Relaxed structures: Fm-3m YSb(100) on Im-3m V(100)

1 cell of YSb(100) on 2 of V(100), with [01-1] along [01-1]; the film is strained by −3.8% and −3.8% in the plane and +0.7% along its normal. The learned potential PET-MAD placed the film on the substrate, for up to three pairs of terminations. DFT then relaxed up to 6 Å on each side of the interface, with the rest of the substrate held and the rest of the film rigid, and the same atoms of each slab alone.

The interface (4 Sb, 16 V and 4 Y atoms), relaxed in r2SCAN+rVV10:
24
Lattice="2.9789 2.9789 0 -2.9789 2.9789 0 0 0 35.84" pbc="T T F"
V -1.492 4.461 6.971
V 1.487 4.461 6.971
V -0.001 2.973 8.308
V -0.001 5.952 8.308
V -1.49 4.466 9.806
V 1.489 4.466 9.806
V 0 2.977 11.332
V 0 5.956 11.332
V -1.489 1.491 12.766
V 1.49 1.49 12.761
V 0.003 0.007 14.273
V 0.001 2.986 14.273
V -1.486 1.502 15.748
V 1.493 1.502 15.804
V 0.008 0.021 17.079
V 0.003 2.996 17.079
Sb -1.485 1.508 18.985
Y 1.494 1.508 19.584
Y -1.485 1.513 22.534
Sb 1.494 1.513 22.593
Sb -1.485 1.515 25.616
Y 1.494 1.513 25.713
Y -1.487 1.513 28.622
Sb 1.493 1.514 28.936

The strained slab of Fm-3m YSb(100) alone (4 Sb and 4 Y atoms), relaxed in r2SCAN+rVV10:
8
Lattice="2.9789 2.9789 0 -2.9789 2.9789 0 0 0 23.04" pbc="T T F"
Sb -1.489 1.519 6.681
Y 1.49 1.519 6.954
Y -1.489 1.519 9.886
Sb 1.49 1.519 10
Sb -1.489 1.519 13.022
Y 1.49 1.517 13.118
Y -1.491 1.517 16.027
Sb 1.49 1.519 16.341
